Relaxed point defects in Sn3WO6 (C2/c)

Each is one defect in a periodic cell, named by the atoms that it adds and removes. Nearby atoms may have rearranged, and its site needn't be the most stable one. Unless it was free, the lattice is the bulk crystal's, which may come from another functional.

One interstitial F atom (FO72Sn36W12, charge -1), loosely relaxed in r2SCAN+rVV10:
121
Lattice="12.6835 0 0.1274 6.3418 12.0602 0.0637 -5.1439 0 12.6897" pbc="T T T"
O 8.6 0.832 0.424
O 14.999 4.917 0.533
O 8.617 8.855 0.536
O 6.795 10.979 0.49
O 6.75 2.865 0.615
O 13.129 6.922 0.66
O 2.424 1.195 0.758
O 8.866 5.328 0.882
O 15.093 9.252 0.872
O 6.424 7.334 1.02
O 12.936 3.257 1.094
O 12.854 11.281 1.098
W 6.919 1.103 1.202
W 6.899 9.223 1.182
W 13.3 5.133 1.291
Sn 0.393 1.069 1.452
Sn 3.712 2.896 1.475
Sn 10.204 7.078 1.53
O 4.973 1.19 1.579
Sn 3.718 7.615 1.629
Sn 13.072 9.112 1.64
O 4.965 9.327 1.555
Sn 16.305 10.978 1.555
Sn 10.058 3.604 1.737
O 11.389 5.23 1.723
Sn 10.017 11.589 1.718
Sn 7.029 5.5 1.986
F 8.316 7.066 2.845
O 7.353 9.648 2.837
O 7.439 1.251 2.884
O 13.836 5.346 2.958
O 2.698 1.253 3.544
O 9.004 4.815 3.641
O 15.36 9.309 3.681
O 5.153 1.106 4.846
Sn 0.133 3.409 4.755
Sn 6.285 7.456 4.823
Sn 12.799 11.52 4.792
Sn 6.421 2.804 4.95
Sn 3.376 4.984 4.885
O 11.483 5.049 4.906
Sn 9.684 8.973 4.873
O 5.105 9.199 4.852
Sn 6.43 10.823 4.864
Sn 9.751 0.91 4.97
Sn 12.722 6.766 4.974
W 3.189 1.005 5.214
W 3.141 9.056 5.231
W 9.535 4.902 5.319
O 3.593 7.196 5.366
O 9.881 11.202 5.401
O 9.969 3.054 5.527
O 1.346 5.104 5.629
O 7.664 9.096 5.611
O 7.709 1.097 5.673
O 3.408 2.814 5.834
O 9.7 6.749 5.814
O 1.516 0.842 5.978
O 15.97 10.841 6.02
O 7.857 4.717 6.073
O 14.145 8.769 6.065
O -0.359 3.068 6.771
O 12.279 11.095 6.8
O -2.244 1.057 6.931
O 5.934 7.14 6.852
O 4.042 5.138 6.954
O 10.36 9.12 6.951
O 6.083 2.832 7.196
O 12.373 6.86 7.23
O 6.066 10.863 7.188
O 3.921 0.738 7.368
O 3.856 8.795 7.393
O 10.25 4.734 7.451
W 10.626 2.867 7.638
W 4.224 6.935 7.569
W 10.595 10.929 7.559
Sn 7.344 1.12 7.885
Sn 4.04 2.944 7.89
Sn 0.962 5.189 7.854
O 2.271 6.845 7.908
Sn 10.327 6.975 7.893
Sn 7.347 9.184 7.864
O 8.644 10.855 7.929
Sn 4.047 10.976 7.935
Sn 0.98 0.442 8.007
O 8.672 2.769 8.016
Sn 7.368 4.436 8.139
Sn 13.639 8.505 8.135
O -1.543 2.689 9.186
O 4.73 6.733 9.237
O 11.107 10.706 9.227
O 6.57 2.848 9.949
O 0.195 6.95 9.862
O 6.525 10.793 9.968
Sn 3.928 0.52 11.087
Sn -2.374 1.253 11.202
Sn 10.336 4.595 11.208
Sn 3.902 8.606 11.154
O 8.982 10.925 11.245
O 9.028 2.934 11.256
Sn 0.963 3.126 11.29
O 2.642 6.927 11.25
Sn 7.291 7.097 11.286
Sn 10.261 9.232 11.327
Sn 13.583 11.057 11.274
Sn 3.951 5.265 11.353
W 7.068 3.036 11.638
W 0.682 7.017 11.568
W 7.026 11.032 11.645
O 1.052 0.819 11.717
O 1.144 8.939 11.726
O 7.465 4.899 11.807
O 5.248 6.974 11.945
O -1.093 2.938 11.952
O 11.558 10.955 12.026
O 0.77 5.25 12.061
O 7.242 1.233 12.219
O -1.018 7.355 12.269
O 7.242 9.224 12.261
O 5.386 3.284 12.363
O 5.329 11.204 12.381

One interstitial F atom (FO72Sn36W12, charge +1), loosely relaxed in r2SCAN+rVV10:
121
Lattice="12.6835 0 0.1274 6.3418 12.0602 0.0637 -5.1439 0 12.6897" pbc="T T T"
O 8.597 1.037 0.437
O 8.583 9.07 0.437
O 6.672 2.99 0.602
O 6.671 11.035 0.604
O 14.926 5.16 0.733
O 12.957 7.053 0.738
O 2.369 1.182 0.815
O 8.693 5.247 0.876
O 15.058 9.227 0.863
O 6.544 7.362 1.005
O 12.912 11.392 1.082
W 6.911 1.189 1.204
W 6.89 9.219 1.199
O 12.95 3.425 1.332
W 13.21 5.291 1.441
Sn 6.64 5.148 1.526
O 4.942 9.292 1.534
Sn 0.351 1.079 1.552
O 4.956 1.239 1.598
Sn 3.619 2.856 1.557
Sn 9.949 6.976 1.575
Sn 3.678 7.574 1.605
Sn 13.034 9.177 1.621
Sn 16.291 10.916 1.584
Sn 10.02 11.599 1.725
Sn 9.954 3.639 1.822
O 11.27 5.32 1.764
O 7.411 1.418 2.883
O 7.371 9.431 2.876
O 13.655 5.811 3.149
O 2.72 1.198 3.56
O 9.111 5.193 3.639
O 15.434 9.149 3.599
F 11.917 7.904 4.242
Sn -0.044 3.272 4.741
O 5.164 1.088 4.846
Sn 6.431 7.461 4.774
O 5.114 9.14 4.808
Sn 12.768 11.469 4.813
Sn 9.721 0.911 4.938
Sn 6.437 2.769 4.91
Sn 3.513 4.817 4.874
Sn 9.665 8.963 4.868
O 11.588 5.115 4.95
Sn 6.433 10.851 4.966
Sn 13.03 6.548 5.108
W 3.24 8.886 5.136
W 3.207 0.939 5.234
W 9.578 4.966 5.323
O 3.783 7.035 5.275
O 10.099 3.09 5.384
O 9.99 11.147 5.403
O 7.714 1.09 5.661
O 1.487 4.967 5.656
O 7.627 9.146 5.702
O 14.157 8.178 5.769
O 1.516 0.65 5.938
O 3.36 2.729 5.883
O 9.684 6.74 5.937
O 7.919 4.616 6.01
O 15.785 10.624 5.976
O -0.346 2.967 6.78
O 6.01 7.151 6.814
O 12.326 11.099 6.832
O 4.239 5.021 6.918
O 10.446 9.073 6.944
O 10.382 1.003 7.009
O 6.097 2.766 7.233
O 12.465 6.696 7.173
O 6.018 10.826 7.19
O 3.771 8.647 7.301
O 3.911 0.68 7.378
O 10.288 4.673 7.45
W 4.321 6.812 7.523
W 10.615 2.814 7.649
W 10.625 10.861 7.579
Sn 7.356 1.05 7.847
Sn 4.066 2.853 7.931
Sn 1.042 4.978 7.879
O 2.37 6.622 7.884
Sn 10.437 6.945 7.939
Sn 7.324 9.13 7.885
O 8.674 10.777 7.941
Sn 3.974 10.894 7.885
Sn 1.036 0.396 8.028
O 8.679 2.73 7.991
Sn 13.802 8.325 7.988
Sn 7.367 4.39 8.107
O -1.552 2.621 9.186
O 4.818 6.678 9.198
O 11.15 10.646 9.243
O 0.245 6.925 9.82
O 6.53 10.95 9.944
O 6.568 3.013 10.065
Sn 3.961 0.61 11.13
Sn 3.97 8.644 11.134
Sn 0.846 3.112 11.238
O 2.661 6.993 11.197
O 8.985 11.034 11.247
Sn -2.453 1.304 11.252
Sn 3.902 5.27 11.325
Sn 7.227 7.139 11.349
Sn 10.215 9.304 11.301
O 8.997 3.027 11.416
Sn 10.269 4.706 11.389
Sn 13.556 11.153 11.364
W 0.709 7.122 11.515
W 7.031 11.137 11.625
O 1.07 0.94 11.723
O 1.093 8.984 11.676
W 7.047 3.139 11.753
O -1.162 2.99 12.021
O 7.484 4.99 12.012
O 5.189 6.98 12.036
O 0.863 5.321 12.145
O 11.525 11.004 12.064
O -0.981 7.334 12.234
O 7.213 9.334 12.221
O 7.194 1.35 12.344
O 5.35 11.348 12.37
O 5.373 3.401 12.478

One interstitial F atom (FO72Sn36W12, atomic moments summing to 0.8 μB), loosely relaxed in r2SCAN+rVV10:
121
Lattice="12.6835 0 0.1274 6.3418 12.0602 0.0637 -5.1439 0 12.6897" pbc="T T T"
O 8.571 0.944 0.445
O 14.913 4.908 0.536
O 8.555 8.981 0.473
O 6.663 2.911 0.604
O 6.648 10.951 0.59
O 13.036 6.909 0.669
O 2.352 1.154 0.78
O 8.7 5.183 0.84
O 15.036 9.198 0.878
O 6.512 7.286 1.043
O 12.85 3.248 1.117
O 12.885 11.304 1.115
W 6.881 1.106 1.21
W 6.857 9.15 1.21
W 13.222 5.11 1.287
Sn 0.312 1.043 1.488
Sn 3.626 2.853 1.488
Sn 6.665 5.074 1.546
O 4.932 1.186 1.582
O 11.272 5.207 1.64
Sn 9.971 6.874 1.578
Sn 3.606 7.552 1.644
Sn 13.012 9.083 1.611
O 4.899 9.224 1.55
Sn 16.294 10.889 1.593
Sn 9.967 3.535 1.719
Sn 9.963 11.583 1.753
O 7.393 1.35 2.878
O 7.311 9.395 2.888
O 13.728 5.317 2.964
O 2.749 1.202 3.554
O 9.158 5.267 3.605
O 15.392 9.216 3.678
F 11.823 8.286 4.556
Sn 0.097 3.442 4.746
Sn 6.491 7.53 4.804
Sn 12.842 11.468 4.845
Sn 9.776 0.967 4.947
O 5.204 1.083 4.855
Sn 6.462 2.77 4.902
Sn 3.496 4.919 4.915
Sn 9.659 8.995 4.862
O 5.136 9.16 4.855
O 11.622 5.24 4.966
Sn 6.414 10.874 4.995
W 3.248 0.979 5.231
Sn 13.057 6.752 5.155
W 3.221 9.008 5.221
W 9.615 5.047 5.292
O 10.089 3.186 5.403
O 3.631 7.146 5.387
O 9.99 11.184 5.419
O 7.755 1.115 5.667
O 1.483 4.966 5.714
O 3.449 2.779 5.847
O 7.615 9.193 5.761
O 9.709 6.825 5.928
O 1.56 0.762 5.972
O 7.937 4.745 5.994
O 15.998 10.804 5.993
O 14.187 8.675 6.068
O -0.324 3.069 6.779
O 5.999 7.121 6.813
O 12.339 11.092 6.856
O 10.424 1.107 7.008
O 4.163 5.103 6.964
O 10.383 9.136 6.961
O 6.123 2.841 7.175
O 12.495 6.842 7.234
O 6.065 10.937 7.226
O 3.96 0.726 7.383
O 3.898 8.771 7.4
O 10.307 4.773 7.457
W 10.65 2.913 7.625
W 4.317 6.914 7.562
W 10.639 10.908 7.589
Sn 7.395 1.156 7.878
Sn 4.102 2.924 7.905
Sn 1.062 5.106 7.923
O 2.363 6.771 7.936
Sn 10.434 7.025 7.942
Sn 7.345 9.228 7.942
Sn 4.031 11.011 7.917
Sn 1.06 0.494 8.025
O 8.695 2.825 7.961
Sn 7.384 4.484 8.042
O 8.677 10.869 7.98
Sn 13.792 8.474 8.152
O -1.55 2.683 9.174
O 4.821 6.716 9.238
O 11.138 10.649 9.26
O 0.196 6.824 9.88
O 6.516 2.813 9.95
O 6.497 10.875 9.967
Sn 3.907 0.566 11.124
Sn -2.439 1.212 11.223
Sn 0.866 3.051 11.237
Sn 10.246 4.564 11.204
O 2.631 6.946 11.218
Sn 3.938 8.602 11.157
O 8.963 2.889 11.278
Sn 3.897 5.259 11.28
Sn 7.218 7.06 11.296
Sn 10.23 9.274 11.308
O 8.96 10.956 11.26
Sn 13.54 11.099 11.349
W 7.005 3.01 11.632
W 0.667 7.037 11.569
W 7.004 11.056 11.645
O 1.053 0.858 11.732
O 1.031 8.898 11.715
O 7.405 4.865 11.79
O -1.165 2.911 11.957
O 5.188 6.94 12.024
O 11.508 10.968 12.062
O 7.179 1.207 12.246
O 0.87 5.232 12.176
O 7.197 9.25 12.233
O -1.02 7.215 12.299
O 5.321 3.227 12.371
O 5.331 11.261 12.405
